Relaxed structures from a DFT study of Se on O's site at the inversion domain boundary of the type IDB* on (10-10) in ZnO (P63mc)

They can include metastable forms and reference structures, such as a clean host or a free molecule. Learned potentials proposed many of the starting structures, and made any amorphous part.

A guest at one site (O143SeZn144), relaxed in r2SCAN:
288
Lattice="9.7068 0 0 0 10.4233 0 0 0 33.7427" pbc="T T T"
Zn 6.471 5.152 0.847
O -0.001 8.387 0.845
O 3.236 8.387 0.845
O 6.471 8.386 0.829
Zn 0.008 10.365 0.841
Zn 3.228 10.365 0.841
Zn 6.471 10.362 0.798
O 0.006 3.177 0.862
O 3.23 3.177 0.862
O 6.471 3.178 0.853
Zn 0.002 5.153 0.858
Zn 3.233 5.153 0.858
O 4.865 0.578 1.727
O 8.078 0.578 1.727
O 1.618 0.563 1.782
Zn 1.618 2.539 1.801
Zn 4.852 2.554 1.788
Zn 8.09 2.554 1.788
O 1.618 5.78 1.793
O 4.857 5.773 1.787
O 8.086 5.773 1.787
Zn 4.859 7.747 1.758
Zn 8.083 7.747 1.758
Zn 1.618 7.758 1.772
O 1.618 8.395 3.638
O 4.868 8.382 3.621
O 8.075 8.382 3.621
Zn 4.893 10.356 3.569
Zn 8.05 10.356 3.569
O 1.618 3.145 3.676
O 4.853 3.163 3.662
O 8.089 3.163 3.662
Zn 1.618 5.12 3.654
Zn 4.865 5.137 3.656
Zn 8.078 5.137 3.656
Zn 1.618 10.376 3.664
O 3.292 0.574 4.503
O 9.651 0.574 4.503
Zn 3.241 7.718 4.513
Zn 9.701 7.718 4.513
O 6.471 0.56 4.566
Zn 6.471 2.54 4.593
Zn 3.239 2.554 4.63
Zn 9.704 2.554 4.63
O 3.238 5.755 4.567
O 6.471 5.776 4.602
O 9.705 5.755 4.567
Zn 6.471 7.748 4.573
Zn 3.531 10.252 6.288
Zn 9.411 10.252 6.288
O 3.304 8.29 6.388
O 9.638 8.29 6.388
O 6.471 8.403 6.439
Zn 6.471 10.381 6.449
O 6.471 3.183 6.457
O 3.242 3.265 6.473
O 9.701 3.265 6.473
Zn 3.244 5.249 6.477
Zn 6.471 5.156 6.483
Zn 9.699 5.249 6.477
O 4.919 0.594 7.401
O 8.024 0.594 7.401
Zn 4.842 2.622 7.385
Zn 8.101 2.622 7.385
O 1.618 5.825 7.399
O 4.874 5.763 7.426
O 8.069 5.763 7.426
Zn 4.885 7.776 7.39
Zn 8.058 7.776 7.39
Zn 1.618 7.902 7.367
Se 1.618 0.369 7.485
Zn 1.618 2.798 7.466
Zn 4.837 0.638 9.372
Zn 8.106 0.638 9.372
O 4.846 2.671 9.358
O 8.097 2.671 9.358
Zn 1.618 5.866 9.372
Zn 4.86 5.868 9.392
Zn 8.082 5.868 9.392
O 1.618 7.877 9.358
O 4.85 7.903 9.353
O 8.092 7.903 9.353
O 1.618 2.806 9.458
Zn 1.618 0.822 9.782
O 6.471 0.064 10.294
Zn 3.287 3.333 10.325
Zn 6.471 3.268 10.265
Zn 9.655 3.333 10.325
O 3.243 5.301 10.309
O 6.471 5.254 10.304
O 9.699 5.301 10.309
Zn 0.013 8.517 10.265
Zn 3.222 8.517 10.265
Zn 6.471 8.509 10.268
O 3.289 0.073 10.424
O 9.653 0.073 10.424
O 6.471 7.884 12.147
Zn 6.471 0.696 12.161
O 3.244 2.685 12.193
O 6.471 2.674 12.156
O 9.698 2.685 12.193
Zn 0 5.932 12.178
Zn 3.235 5.932 12.178
Zn 6.471 5.91 12.166
O -0.001 7.902 12.158
O 3.236 7.902 12.158
Zn 3.275 0.712 12.281
Zn 9.667 0.712 12.281
O 1.618 0.079 13.133
O 4.891 0.061 13.149
O 8.051 0.061 13.149
Zn 1.618 3.316 13.105
Zn 4.87 3.311 13.109
Zn 8.072 3.311 13.109
O 1.618 5.291 13.099
O 4.854 5.286 13.099
O 8.088 5.286 13.099
Zn 1.618 8.522 13.09
Zn 4.859 8.509 13.09
Zn 8.083 8.509 13.09
Zn 1.618 0.702 15.001
Zn 4.868 0.698 15.005
Zn 8.074 0.698 15.005
O 1.618 2.678 14.973
O 4.858 2.675 14.975
O 8.084 2.675 14.975
Zn 1.618 5.913 14.968
Zn 4.854 5.908 14.968
Zn 8.088 5.908 14.968
O 1.618 7.889 14.96
O 4.855 7.883 14.962
O 8.087 7.883 14.962
O 3.239 0.065 15.912
O 6.471 0.058 15.936
O 9.703 0.065 15.912
Zn 3.237 3.302 15.9
Zn 6.471 3.304 15.911
Zn 9.705 3.302 15.9
O 0 5.279 15.896
O 3.235 5.279 15.896
O 6.471 5.278 15.9
Zn 3.237 8.511 15.892
Zn 6.471 8.506 15.898
Zn 9.705 8.511 15.892
Zn 3.236 0.689 17.778
Zn 6.471 0.69 17.794
Zn 9.706 0.689 17.778
O -0.001 2.666 17.765
O 3.236 2.666 17.765
O 6.471 2.666 17.774
Zn 0 5.901 17.764
Zn 3.235 5.901 17.764
Zn 6.471 5.9 17.768
O 0 7.877 17.759
O 3.236 7.877 17.759
O 6.471 7.875 17.765
O 1.618 0.056 18.7
O 4.85 0.055 18.707
O 8.092 0.055 18.707
Zn 1.618 3.293 18.693
Zn 4.851 3.294 18.698
Zn 8.091 3.294 18.698
O 1.618 5.269 18.692
O 4.852 5.269 18.694
O 8.09 5.269 18.694
Zn 1.618 8.503 18.689
Zn 4.852 8.502 18.692
Zn 8.09 8.502 18.692
Zn 1.618 0.679 20.567
Zn 4.852 0.679 20.573
Zn 8.09 0.679 20.573
O 1.618 2.656 20.558
O 4.853 2.656 20.562
O 8.089 2.656 20.562
Zn 1.618 5.891 20.562
Zn 4.853 5.891 20.564
Zn 8.089 5.891 20.564
O 1.618 7.867 20.555
O 4.853 7.867 20.557
O 8.089 7.867 20.557
O 0.002 0.047 21.493
O 3.234 0.047 21.493
O 6.471 0.047 21.493
Zn 0.001 3.287 21.483
Zn 3.234 3.287 21.483
Zn 6.471 3.287 21.483
O 0.001 5.26 21.488
O 3.235 5.26 21.488
O 6.471 5.26 21.488
Zn 0.001 8.497 21.479
Zn 3.235 8.497 21.479
Zn 6.471 8.497 21.479
O 0 2.641 23.348
O 3.235 2.641 23.348
O 6.471 2.641 23.349
O 0 7.851 23.345
O 3.236 7.851 23.345
O 6.471 7.851 23.345
Zn 0 0.662 23.369
Zn 3.235 0.662 23.369
Zn 6.471 0.662 23.369
Zn 0 5.872 23.366
Zn 3.236 5.872 23.366
Zn 6.471 5.873 23.367
O 1.618 0.053 24.271
O 4.853 0.054 24.271
O 8.089 0.054 24.271
Zn 1.618 3.238 24.256
Zn 4.853 3.238 24.257
Zn 8.089 3.238 24.257
O 1.618 5.266 24.272
O 4.853 5.266 24.272
O 8.089 5.266 24.272
Zn 1.618 8.449 24.252
Zn 4.853 8.449 24.253
Zn 8.089 8.449 24.253
Zn 1.618 0.005 26.235
Zn 4.854 0.005 26.237
Zn 8.089 0.005 26.237
O 1.618 3.19 26.222
O 4.854 3.19 26.223
O 8.089 3.19 26.223
Zn 1.618 5.217 26.238
Zn 4.854 5.217 26.239
Zn 8.089 5.217 26.239
O 1.618 8.4 26.218
O 4.853 8.4 26.219
O 8.089 8.4 26.219
O 0.001 0.604 27.141
O 3.235 0.604 27.141
O 6.471 0.604 27.143
Zn 0 2.583 27.128
Zn 3.235 2.583 27.128
Zn 6.471 2.582 27.129
O 0 5.814 27.147
O 3.235 5.814 27.147
O 6.471 5.814 27.148
Zn 0 7.793 27.123
Zn 3.235 7.793 27.123
Zn 6.471 7.793 27.124
O 0.001 3.195 29.006
O 3.235 3.195 29.006
O 6.471 3.195 29.007
Zn 0.001 5.168 29.013
Zn 3.235 5.168 29.013
Zn 6.471 5.168 29.014
O 0.001 8.406 29
O 3.234 8.406 29
O 6.471 8.407 29.001
Zn 0.002 10.38 29.005
Zn 3.233 10.38 29.005
Zn 6.471 10.381 29.009
O 1.618 0.588 29.928
O 4.851 0.589 29.923
O 8.092 0.589 29.923
Zn 1.618 2.565 29.933
Zn 4.852 2.565 29.932
Zn 8.09 2.565 29.932
O 1.618 5.798 29.938
O 4.853 5.798 29.936
O 8.09 5.798 29.936
Zn 1.618 7.775 29.926
Zn 4.852 7.775 29.922
Zn 8.09 7.775 29.922
O 1.618 3.186 31.803
O 4.85 3.186 31.802
O 8.092 3.186 31.802
Zn 1.618 5.161 31.804
Zn 4.85 5.161 31.8
Zn 8.092 5.161 31.8
O 1.618 8.397 31.795
O 4.85 8.398 31.791
O 8.093 8.398 31.791
Zn 1.618 10.374 31.791
Zn 4.845 10.374 31.786
Zn 8.097 10.374 31.785
O 0.003 0.578 32.72
O 3.233 0.578 32.72
O 6.471 0.583 32.69
Zn 0.002 2.555 32.735
Zn 3.234 2.555 32.735
Zn 6.471 2.558 32.727
O 0 5.788 32.735
O 3.235 5.788 32.735
O 6.471 5.786 32.726
Zn 0.001 7.764 32.721
Zn 3.235 7.764 32.721
Zn 6.471 7.762 32.705

A guest at one site (O143SeZn144), relaxed in r2SCAN:
288
Lattice="9.7068 0 0 0 10.4233 0 0 0 33.7427" pbc="T T T"
O 0 3.218 0.82
O 3.266 3.226 0.811
O 6.44 3.226 0.811
O 3.241 8.429 0.849
O 6.465 8.429 0.849
Zn 3.245 10.403 0.844
Zn 6.461 10.403 0.844
Zn 0 5.198 0.85
Zn 3.244 5.202 0.853
Zn 6.462 5.202 0.853
O 0 8.428 0.857
Zn 0 10.403 0.852
Zn 1.646 2.593 1.698
Zn 8.06 2.593 1.698
O 1.624 0.616 1.767
O 4.853 0.612 1.793
O 8.082 0.616 1.767
Zn 4.853 2.593 1.788
O 1.621 5.822 1.776
O 4.853 5.829 1.799
O 8.085 5.822 1.776
Zn 1.623 7.795 1.779
Zn 4.853 7.806 1.796
Zn 8.083 7.795 1.779
O 1.657 3.227 3.555
O 8.049 3.227 3.555
O 1.656 8.443 3.638
O 8.051 8.443 3.639
Zn 1.664 10.408 3.633
Zn 8.042 10.408 3.633
O 4.853 3.219 3.652
Zn 1.599 5.21 3.658
Zn 4.853 5.195 3.668
Zn 8.107 5.21 3.658
O 4.853 8.437 3.662
Zn 4.853 10.417 3.665
Zn 0 2.482 4.282
O 0 0.531 4.541
O 0 5.959 4.522
O 3.24 0.639 4.605
O 6.466 0.639 4.605
Zn 3.225 2.62 4.589
Zn 6.482 2.62 4.589
O 3.228 5.807 4.599
O 6.478 5.807 4.599
Zn 3.242 7.781 4.594
Zn 6.464 7.781 4.594
Zn 0 7.933 4.556
O 3.273 8.447 6.45
O 6.433 8.447 6.45
Zn 0 0.074 6.481
O 3.292 3.235 6.469
O 6.414 3.235 6.469
Se 0 3.283 6.486
Zn 3.211 5.219 6.492
Zn 6.495 5.219 6.492
Zn 0 5.637 6.464
O 0 8.484 6.465
Zn 3.28 10.411 6.463
Zn 6.426 10.411 6.463
O 4.853 0.62 7.43
Zn 4.853 2.648 7.436
O 4.853 5.782 7.404
O 1.669 5.984 7.398
O 8.037 5.984 7.398
Zn 4.853 7.8 7.391
Zn 1.646 8.004 7.429
Zn 8.06 8.004 7.429
O 1.664 0.462 7.471
O 8.042 0.462 7.471
Zn 1.882 2.475 7.553
Zn 7.824 2.475 7.553
Zn 1.625 0.527 9.449
Zn 8.082 0.527 9.449
Zn 4.853 0.631 9.398
O 4.853 2.666 9.399
Zn 4.853 5.812 9.37
Zn 1.619 5.883 9.354
Zn 8.088 5.883 9.354
O 4.853 7.842 9.363
O 1.622 7.919 9.398
O 8.084 7.919 9.398
O 1.67 2.558 9.483
O 8.037 2.558 9.483
Zn 0 3.232 10.248
O 0 5.225 10.248
O 3.27 0.003 10.341
O 6.436 0.003 10.341
O 3.221 5.242 10.288
O 6.485 5.242 10.288
Zn 0 8.449 10.332
Zn 3.264 8.452 10.309
Zn 6.443 8.452 10.309
O 0 -0.001 10.355
Zn 3.253 3.264 10.355
Zn 6.454 3.264 10.355
Zn 0 5.836 12.14
Zn 0 0.678 12.204
Zn 3.243 0.655 12.2
Zn 6.463 0.655 12.2
O 0 2.648 12.158
O 3.247 2.628 12.214
O 6.459 2.628 12.214
Zn 3.234 5.866 12.168
Zn 6.473 5.866 12.168
O 0 7.813 12.189
O 3.239 7.837 12.182
O 6.467 7.837 12.182
O 1.617 0.021 13.11
O 4.853 0.018 13.129
O 8.089 0.021 13.11
Zn 1.611 3.256 13.104
Zn 4.853 3.264 13.143
Zn 8.096 3.256 13.104
O 1.615 5.232 13.088
O 4.853 5.24 13.095
O 8.091 5.232 13.088
Zn 1.616 8.466 13.101
Zn 4.853 8.467 13.114
Zn 8.09 8.466 13.101
Zn 1.618 0.651 14.977
Zn 4.853 0.653 14.99
Zn 8.088 0.651 14.977
O 1.615 2.628 14.972
O 4.853 2.628 15
O 8.092 2.628 14.972
Zn 1.615 5.864 14.956
Zn 4.853 5.865 14.967
Zn 8.091 5.864 14.956
O 1.618 7.84 14.969
O 4.853 7.839 14.979
O 8.088 7.84 14.969
O 0 0.022 15.902
O 3.232 0.022 15.908
O 6.474 0.022 15.908
Zn 0 3.26 15.901
Zn 3.227 3.261 15.906
Zn 6.479 3.261 15.906
O 0 5.237 15.89
O 3.232 5.237 15.891
O 6.475 5.237 15.891
Zn 0 8.469 15.896
Zn 3.233 8.469 15.901
Zn 6.473 8.469 15.901
Zn 0 0.654 17.767
Zn 3.234 0.655 17.772
Zn 6.472 0.655 17.772
O 0 2.631 17.766
O 3.233 2.631 17.77
O 6.474 2.631 17.77
Zn 0 5.866 17.757
Zn 3.234 5.866 17.759
Zn 6.472 5.866 17.759
O 0 7.843 17.763
O 3.235 7.842 17.766
O 6.472 7.842 17.766
O 1.616 0.026 18.697
O 4.853 0.026 18.696
O 8.091 0.026 18.697
Zn 1.616 3.263 18.695
Zn 4.853 3.262 18.691
Zn 8.091 3.263 18.695
O 1.617 5.239 18.689
O 4.853 5.239 18.687
O 8.09 5.239 18.689
Zn 1.617 8.473 18.691
Zn 4.853 8.473 18.691
Zn 8.09 8.473 18.691
Zn 1.617 0.657 20.563
Zn 4.853 0.657 20.562
Zn 8.089 0.657 20.563
O 1.617 2.633 20.559
O 4.853 2.634 20.558
O 8.09 2.633 20.559
Zn 1.618 5.869 20.556
Zn 4.853 5.868 20.555
Zn 8.089 5.869 20.556
O 1.617 7.845 20.558
O 4.853 7.845 20.558
O 8.089 7.845 20.558
O 0 0.029 21.488
O 3.235 0.029 21.487
O 6.471 0.029 21.487
Zn 0 3.269 21.479
Zn 3.236 3.269 21.477
Zn 6.471 3.269 21.477
O 0 5.242 21.483
O 3.236 5.242 21.482
O 6.471 5.242 21.482
Zn 0 8.48 21.479
Zn 3.236 8.48 21.478
Zn 6.471 8.48 21.478
O 0 2.63 23.345
O 3.235 2.63 23.345
O 6.471 2.63 23.345
O 0 7.842 23.347
O 3.235 7.842 23.346
O 6.471 7.842 23.346
Zn 0 0.651 23.363
Zn 3.235 0.651 23.362
Zn 6.471 0.651 23.362
Zn 0 5.864 23.358
Zn 3.235 5.864 23.358
Zn 6.471 5.864 23.358
Zn 1.618 3.233 24.25
Zn 4.853 3.233 24.249
Zn 8.089 3.233 24.25
O 1.618 0.047 24.267
O 4.853 0.047 24.267
O 8.089 0.047 24.267
O 1.618 5.26 24.264
O 4.853 5.26 24.264
O 8.089 5.26 24.264
Zn 1.618 8.442 24.254
Zn 4.853 8.442 24.254
Zn 8.089 8.442 24.254
Zn 1.617 0.008 26.233
Zn 4.853 0.008 26.233
Zn 8.09 0.008 26.233
O 1.616 3.194 26.215
O 4.853 3.193 26.214
O 8.09 3.194 26.215
Zn 1.617 5.221 26.231
Zn 4.853 5.221 26.231
Zn 8.09 5.221 26.231
O 1.617 8.404 26.22
O 4.853 8.404 26.22
O 8.09 8.404 26.22
O 0 0.61 27.141
O 3.235 0.61 27.138
O 6.472 0.61 27.138
Zn 0 2.589 27.121
Zn 3.234 2.588 27.116
Zn 6.472 2.588 27.116
O 0 5.822 27.14
O 3.235 5.822 27.137
O 6.471 5.822 27.137
Zn 0 7.8 27.128
Zn 3.235 7.8 27.126
Zn 6.472 7.8 27.126
O 0 3.212 28.996
O 3.233 3.212 28.989
O 6.474 3.213 28.989
Zn 0 5.185 29.01
Zn 3.234 5.185 29.006
Zn 6.472 5.185 29.006
O 0 8.422 29.004
O 3.234 8.422 29.001
O 6.473 8.422 29.001
Zn 0 10.395 29.01
Zn 3.233 10.395 29.006
Zn 6.473 10.395 29.006
O 1.618 0.607 29.93
O 4.853 0.606 29.923
O 8.089 0.607 29.93
Zn 1.618 2.584 29.918
Zn 4.853 2.583 29.904
Zn 8.088 2.584 29.918
O 1.618 5.819 29.93
O 4.853 5.82 29.924
O 8.088 5.819 29.93
Zn 1.617 7.796 29.931
Zn 4.853 7.796 29.925
Zn 8.089 7.796 29.931
O 1.62 3.215 31.783
O 4.853 3.219 31.764
O 8.086 3.215 31.783
Zn 1.619 5.193 31.799
Zn 4.853 5.195 31.792
Zn 8.087 5.193 31.799
O 1.617 8.426 31.799
O 4.853 8.426 31.792
O 8.089 8.426 31.799
Zn 1.618 10.401 31.798
Zn 4.853 10.4 31.789
Zn 8.088 10.401 31.798
O 0 0.607 32.725
O 3.239 0.609 32.721
O 6.467 0.609 32.721
Zn 0 2.584 32.699
Zn 3.246 2.586 32.697
Zn 6.46 2.586 32.697
O 0 5.823 32.724
O 3.238 5.823 32.724
O 6.468 5.823 32.724
Zn 0 7.799 32.731
Zn 3.238 7.799 32.726
Zn 6.469 7.799 32.726

A guest at one site (O143SeZn144), relaxed in r2SCAN:
288
Lattice="9.7068 0 0 0 10.4233 0 0 0 33.7427" pbc="T T T"
O 3.239 3.192 0.848
O 6.467 3.192 0.848
Zn 3.243 5.165 0.849
Zn 6.462 5.165 0.849
O -0.001 8.433 0.843
O 3.25 8.408 0.83
O 6.456 8.408 0.83
Zn 3.275 10.384 0.769
Zn 6.431 10.383 0.769
O 0 3.176 0.871
Zn 0 5.151 0.85
Zn 0 10.415 0.86
O 1.675 0.597 1.705
O 8.03 0.597 1.705
Zn 1.62 7.771 1.732
Zn 8.085 7.771 1.732
O 4.853 0.589 1.762
Zn 1.627 2.579 1.817
Zn 4.853 2.571 1.791
Zn 8.079 2.579 1.817
O 1.618 5.807 1.755
O 4.853 5.795 1.8
O 8.087 5.807 1.755
Zn 4.853 7.77 1.782
Zn 1.866 10.27 3.502
Zn 7.841 10.27 3.502
O 1.665 3.33 3.636
O 8.041 3.33 3.636
O 1.666 8.315 3.627
O 8.04 8.315 3.627
O 4.853 8.411 3.645
Zn 4.853 10.388 3.63
O 4.853 3.185 3.661
Zn 4.853 5.155 3.669
Zn 1.644 5.305 3.654
Zn 8.062 5.305 3.654
O 3.297 0.602 4.604
O 6.409 0.602 4.604
Zn 3.216 2.578 4.587
Zn 6.49 2.578 4.587
Zn 0 2.974 4.611
O -0.001 5.844 4.62
O 3.265 5.803 4.636
O 6.44 5.803 4.636
Zn 3.272 7.763 4.623
Zn 6.433 7.763 4.622
Zn 0 7.86 4.608
Se 0 0.624 4.654
Zn 3.224 0.002 6.489
Zn 6.482 0.002 6.489
O 3.223 3.179 6.475
O 6.483 3.179 6.475
Zn 3.244 5.159 6.504
Zn 6.462 5.159 6.504
Zn 0 5.303 6.541
O 0 8.317 6.548
O 3.242 8.438 6.471
O 6.464 8.438 6.471
O 0 3.327 6.552
Zn 0 10.264 6.869
O 4.853 0.572 7.415
Zn 1.597 2.602 7.409
Zn 4.853 2.594 7.383
Zn 8.109 2.602 7.409
O 1.655 5.792 7.44
O 4.853 5.798 7.414
O 8.051 5.792 7.44
Zn 1.67 7.802 7.421
Zn 4.853 7.833 7.397
Zn 8.036 7.802 7.421
O 1.667 0.567 7.532
O 8.039 0.567 7.532
Zn 4.853 0.629 9.379
O 1.619 2.686 9.387
O 4.853 2.661 9.357
O 8.088 2.686 9.387
Zn 1.625 5.842 9.407
Zn 4.853 5.849 9.38
Zn 8.082 5.842 9.407
O 1.625 7.875 9.388
O 4.853 7.878 9.364
O 8.082 7.875 9.388
Zn 1.647 0.67 9.486
Zn 8.059 0.67 9.486
O 0 0.041 10.326
O 3.265 0.033 10.344
O 6.442 0.033 10.344
Zn 0 3.283 10.294
Zn 3.25 3.273 10.285
Zn 6.457 3.273 10.285
O 0 5.26 10.31
O 3.247 5.251 10.31
O 6.46 5.251 10.31
Zn 0 8.481 10.284
Zn 3.243 8.48 10.293
Zn 6.464 8.48 10.293
Zn 0 0.678 12.197
Zn 3.248 0.681 12.203
Zn 6.459 0.681 12.203
O 0 2.652 12.169
O 3.239 2.654 12.165
O 6.468 2.654 12.165
Zn 0 5.895 12.179
Zn 3.239 5.888 12.178
Zn 6.468 5.888 12.178
O 0 7.868 12.166
O 3.239 7.86 12.17
O 6.468 7.861 12.17
O 1.621 0.045 13.108
O 4.854 0.04 13.129
O 8.086 0.045 13.108
Zn 1.62 3.28 13.092
Zn 4.854 3.281 13.1
Zn 8.087 3.28 13.092
O 1.618 5.257 13.097
O 4.854 5.256 13.105
O 8.089 5.257 13.097
Zn 1.62 8.49 13.093
Zn 4.854 8.487 13.102
Zn 8.087 8.49 13.093
Zn 1.619 0.674 14.973
Zn 4.854 0.675 14.988
Zn 8.089 0.674 14.973
O 1.619 2.65 14.961
O 4.854 2.651 14.967
O 8.088 2.65 14.961
Zn 1.618 5.885 14.964
Zn 4.854 5.884 14.971
Zn 8.089 5.885 14.964
O 1.618 7.861 14.961
O 4.854 7.859 14.97
O 8.089 7.861 14.961
O 0 0.042 15.896
O 3.233 0.041 15.903
O 6.475 0.041 15.903
Zn 0 3.278 15.889
Zn 3.234 3.279 15.894
Zn 6.473 3.279 15.894
O 0 5.255 15.891
O 3.234 5.254 15.895
O 6.473 5.254 15.895
Zn 0 8.489 15.89
Zn 3.234 8.488 15.893
Zn 6.473 8.488 15.893
Zn 0 0.67 17.762
Zn 3.235 0.671 17.767
Zn 6.473 0.671 17.767
O 0 2.647 17.756
O 3.236 2.647 17.759
O 6.472 2.647 17.759
Zn 0 5.882 17.758
Zn 3.235 5.882 17.761
Zn 6.472 5.882 17.761
O 0 7.858 17.756
O 3.235 7.858 17.759
O 6.472 7.858 17.759
O 1.616 0.04 18.69
O 4.854 0.04 18.69
O 8.091 0.04 18.69
Zn 1.617 3.276 18.685
Zn 4.854 3.276 18.686
Zn 8.09 3.276 18.685
O 1.617 5.252 18.687
O 4.854 5.252 18.688
O 8.09 5.252 18.687
Zn 1.617 8.487 18.685
Zn 4.854 8.487 18.685
Zn 8.09 8.487 18.685
Zn 1.618 0.667 20.556
Zn 4.854 0.667 20.557
Zn 8.089 0.667 20.556
O 1.618 2.644 20.551
O 4.854 2.644 20.552
O 8.089 2.644 20.551
Zn 1.618 5.878 20.555
Zn 4.854 5.878 20.555
Zn 8.089 5.878 20.555
O 1.618 7.855 20.551
O 4.854 7.855 20.551
O 8.089 7.855 20.551
O 0 0.037 21.479
O 3.236 0.037 21.48
O 6.472 0.037 21.48
Zn 0 3.277 21.473
Zn 3.236 3.277 21.473
Zn 6.472 3.277 21.473
O 0 5.249 21.48
O 3.236 5.249 21.481
O 6.472 5.249 21.481
Zn 0 8.488 21.471
Zn 3.236 8.488 21.472
Zn 6.472 8.488 21.472
O 0 2.636 23.34
O 3.236 2.635 23.341
O 6.471 2.635 23.341
O 0 7.845 23.338
O 3.236 7.845 23.339
O 6.471 7.845 23.339
Zn 0 0.657 23.354
Zn 3.236 0.657 23.355
Zn 6.471 0.657 23.355
Zn 0 5.867 23.357
Zn 3.236 5.867 23.357
Zn 6.471 5.867 23.357
Zn 1.618 3.235 24.248
Zn 4.854 3.234 24.249
Zn 8.089 3.235 24.248
Zn 1.618 8.445 24.244
Zn 4.854 8.446 24.245
Zn 8.089 8.445 24.244
O 1.617 0.049 24.257
O 4.854 0.05 24.259
O 8.09 0.049 24.257
O 1.618 5.263 24.263
O 4.854 5.262 24.264
O 8.089 5.263 24.263
Zn 1.615 0.008 26.221
Zn 4.853 0.009 26.225
Zn 8.091 0.008 26.221
O 1.616 3.192 26.214
O 4.853 3.192 26.216
O 8.09 3.192 26.214
Zn 1.617 5.219 26.23
Zn 4.853 5.219 26.231
Zn 8.09 5.219 26.23
O 1.616 8.403 26.211
O 4.853 8.403 26.212
O 8.09 8.403 26.21
O 0 0.608 27.13
O 3.233 0.609 27.125
O 6.474 0.609 27.125
Zn 0 2.587 27.123
Zn 3.234 2.587 27.12
Zn 6.472 2.587 27.12
O 0 5.818 27.14
O 3.235 5.818 27.137
O 6.472 5.818 27.137
Zn 0 7.797 27.118
Zn 3.234 7.797 27.114
Zn 6.472 7.797 27.114
O 0 3.204 28.999
O 3.231 3.204 28.997
O 6.475 3.204 28.997
Zn 0 5.177 29.008
Zn 3.232 5.176 29.004
Zn 6.474 5.176 29.004
O 0 8.415 28.995
O 3.232 8.415 28.991
O 6.474 8.415 28.991
Zn 0 10.388 28.995
Zn 3.227 10.389 28.99
Zn 6.479 10.389 28.99
O 1.615 0.598 29.918
O 4.853 0.602 29.888
O 8.091 0.598 29.918
Zn 1.616 2.576 29.929
Zn 4.853 2.578 29.918
Zn 8.09 2.576 29.929
O 1.617 5.809 29.932
O 4.853 5.807 29.922
O 8.089 5.809 29.932
Zn 1.617 7.786 29.921
Zn 4.853 7.783 29.906
Zn 8.089 7.786 29.921
Zn 4.853 10.383 31.74
O 1.612 3.202 31.798
O 4.853 3.202 31.786
O 8.094 3.202 31.798
Zn 1.615 5.178 31.799
Zn 4.853 5.176 31.788
Zn 8.091 5.177 31.799
O 1.617 8.411 31.791
O 4.853 8.408 31.775
O 8.089 8.411 31.791
Zn 1.609 10.389 31.783
Zn 8.097 10.389 31.783
O 0 0.593 32.72
O 3.246 0.601 32.668
O 6.46 0.601 32.668
Zn 0 2.569 32.738
Zn 3.236 2.578 32.721
Zn 6.47 2.578 32.721
O 0 5.807 32.732
O 3.239 5.8 32.725
O 6.467 5.8 32.725
Zn -0.001 7.785 32.721
Zn 3.24 7.774 32.706
Zn 6.466 7.774 32.706
